Relaxed structures from a DFT study of Si substituting for Ni at the (110) twin boundary in MnP-type NiSi

They can include metastable forms and reference structures, such as a clean host or a free molecule. Learned potentials proposed many of the starting structures, and made any amorphous part.

A bicrystal and its third vector (Ni71Si73), relaxed in r2SCAN:
144
Lattice="5.5689 6.1081 -0.0045 -5.5689 6.1081 0.0003 -0.0108 -0.0085 25.1074" pbc="T T T"
Ni -0.311 5.517 0.013
Ni -0.311 11.625 0.01
Si -0.964 3.299 0.415
Si -0.965 9.406 0.407
Si -1.763 6.998 0.976
Si 3.807 6.998 0.973
Ni 0.386 1.608 1.337
Ni -2.458 4.822 1.305
Ni 3.11 4.822 1.297
Ni 0.386 7.716 1.33
Si -4.613 5.463 1.936
Si 0.954 5.462 1.929
Si 1.889 3.074 2.237
Si 1.888 9.182 2.232
Ni -0.345 3.758 2.735
Ni -0.349 9.867 2.724
Ni -3.113 6.895 2.873
Ni 2.455 6.897 2.864
Si -0.907 1.53 3.274
Si -0.905 7.64 3.267
Si -1.843 5.167 3.634
Si 3.716 5.164 3.629
Ni -2.438 2.944 4.195
Ni -5.225 5.92 4.17
Ni 0.347 5.92 4.161
Ni -2.444 9.051 4.195
Si 0.95 9.771 4.629
Si 0.941 3.674 4.654
Si -3.718 7.348 5.092
Si 1.86 7.346 5.088
Ni -0.345 1.976 5.528
Ni -0.341 8.079 5.516
Ni -3.117 5.09 5.569
Ni 2.448 5.093 5.578
Si -0.92 5.809 6.078
Si 4.643 5.821 6.072
Si -1.869 9.475 6.443
Si -1.862 3.37 6.464
Ni 0.348 10.214 6.912
Ni 0.338 4.1 6.974
Ni -2.443 7.209 7
Ni 3.129 7.203 7.008
Si 0.923 1.826 7.432
Si 0.933 7.935 7.416
Si -3.714 5.507 7.873
Si 1.867 5.509 7.923
Ni -0.331 6.238 8.336
Ni 2.432 3.258 8.373
Ni 5.233 6.218 8.365
Ni 2.423 9.369 8.362
Si -0.975 10.096 8.778
Si -0.965 4.033 8.897
Si 3.693 7.648 9.251
Si -1.858 7.667 9.263
Ni 0.324 2.314 9.635
Ni 0.327 8.411 9.619
Ni -2.442 5.455 9.821
Ni 3.198 5.391 9.909
Si 0.906 6.135 10.301
Si -4.601 6.208 10.27
Si 1.783 3.74 10.603
Si 1.837 9.84 10.588
Ni -0.348 4.42 11.235
Ni -3.156 7.641 11.227
Ni 2.371 7.651 11.158
Si -0.387 10.635 11.377
Si -1.005 2.246 11.536
Si -0.982 8.247 11.543
Si -1.849 5.914 12.184
Si 3.585 6.122 12.281
Ni 3.162 3.773 12.449
Ni -2.498 3.698 12.532
Ni 0.253 0.586 12.559
Ni 0.315 6.714 12.585
Si 0.985 2.819 12.969
Si 0.988 8.907 13.043
Si -3.817 5.238 13.582
Si 1.73 5.189 13.585
Ni -0.404 4.5 13.907
Ni -3.151 7.394 13.89
Ni 2.42 7.384 13.922
Ni -0.396 10.62 13.889
Si -0.987 6.767 14.503
Si 4.596 6.762 14.535
Si -1.911 3.043 14.801
Si -1.912 9.152 14.772
Ni 0.33 2.35 15.302
Ni 0.336 8.451 15.314
Ni -2.473 5.315 15.46
Ni 3.093 5.308 15.463
Si 0.88 4.569 15.856
Si 0.89 10.677 15.857
Si -3.745 7.044 16.219
Si 1.819 7.035 16.242
Ni -0.371 6.289 16.738
Ni 5.2 6.282 16.744
Ni 2.424 3.156 16.762
Ni 2.425 9.266 16.771
Si -0.962 2.434 17.228
Si -0.965 8.545 17.22
Si -1.878 4.865 17.678
Si 3.689 4.86 17.676
Ni 0.321 4.132 18.107
Ni 0.32 10.24 18.11
Ni -2.468 7.127 18.157
Ni 3.102 7.126 18.165
Si -4.665 6.403 18.65
Si 0.899 6.401 18.652
Si 1.839 2.735 19.035
Si 1.837 8.843 19.039
Ni -0.358 2.012 19.535
Ni -0.359 8.121 19.531
Ni -3.149 5.002 19.586
Ni 2.418 5.002 19.583
Si -0.951 4.268 20.024
Si -0.952 10.377 20.02
Si -1.863 6.699 20.46
Si 3.707 6.698 20.462
Ni -5.248 5.973 20.917
Ni 0.321 5.973 20.914
Ni -2.461 8.952 20.946
Ni -2.461 2.844 20.951
Si 0.912 2.088 21.473
Si 0.913 8.196 21.474
Si -3.713 4.563 21.841
Si 1.855 4.562 21.837
Ni -0.351 3.819 22.247
Ni -0.351 9.928 22.242
Ni -3.154 6.79 22.379
Ni 2.415 6.789 22.378
Si -0.917 6.107 22.871
Si 4.652 6.107 22.871
Si -1.853 2.386 23.182
Si -1.853 8.495 23.177
Ni 0.304 1.747 23.808
Ni -2.42 4.642 23.775
Ni 3.149 4.641 23.771
Ni 0.304 7.856 23.805
Si 1 3.924 24.133
Si 1 10.033 24.132
Si -3.768 6.333 24.698
Si 1.799 6.334 24.696
Ni -3.118 8.552 25.099
Ni 2.452 8.553 25.097
